Relaxed structures from a DFT study of gaseous Pt(PF3)4; name: tetrakis(trifluorophosphine)platinum

They can include metastable forms and fragments. An ion may have rearranged or come apart. Learned potentials proposed many of the starting structures.

The neutral form of Pt(PF3)4 (12 F, 4 P and 1 Pt atoms, singlet), relaxed in ωB97X-D3(BJ):
17
pbc="F F F"
Pt -0.002 0.003 -0.001
F 0.505 -2.421 2.156
P 1.091 -1.724 0.888
F 2.551 -1.522 1.399
F 1.331 -2.999 0.021
F -2.059 1.707 1.914
P -1.876 0.357 1.152
F -2.244 -0.61 2.321
F -3.246 0.335 0.405
F -0.006 -1.803 -2.742
P -0.494 -0.454 -2.125
F 0.018 0.501 -3.248
F -1.989 -0.535 -2.565
F 2.728 1.71 0.648
P 1.277 1.824 0.085
F 1.611 2.582 -1.238
F 0.805 3.048 0.93

The cation of Pt(PF3)4 (12 F, 4 P and 1 Pt atoms, charge +1, doublet), relaxed in ωB97X-D3(BJ):
17
pbc="F F F"
Pt -0.005 -0.004 -0.007
F 1.198 -0.829 2.918
P 1.027 -1.375 1.492
F 2.47 -1.795 1.16
F 0.357 -2.731 1.773
F -2.876 1.179 1.046
P -2.067 -0.125 0.951
F -2.119 -0.632 2.405
F -3.089 -1.056 0.276
F -0.062 1.159 -3.06
P -0.741 0.111 -2.158
F -2.227 0.462 -2.359
F -0.614 -1.155 -3.021
F 2.747 1.044 -1.433
P 1.777 1.386 -0.29
F 1.473 2.862 -0.592
F 2.748 1.5 0.9

The anion of Pt(PF3)4 (12 F, 4 P and 1 Pt atoms, charge -1, doublet), relaxed in ωB97X-D3(BJ):
17
pbc="F F F"
Pt 0.02 0.106 0.066
F 2.082 -1.339 -1.912
P 1.338 -1.81 -0.453
F 1.131 -2.776 0.933
F 0.491 -2.897 -1.286
F -0.085 2.183 -2.481
P -0.667 0.843 -1.883
F -0.518 -0.014 -3.191
F -2.192 1.207 -2.097
F -1.896 -2.141 1.558
P -1.621 -0.611 1.331
F -3.113 -0.227 0.972
F -1.697 -0.19 2.853
F 0.99 1.979 2.582
P 1.325 1.519 1.107
F 2.847 1.201 1.376
F 1.563 2.97 0.525
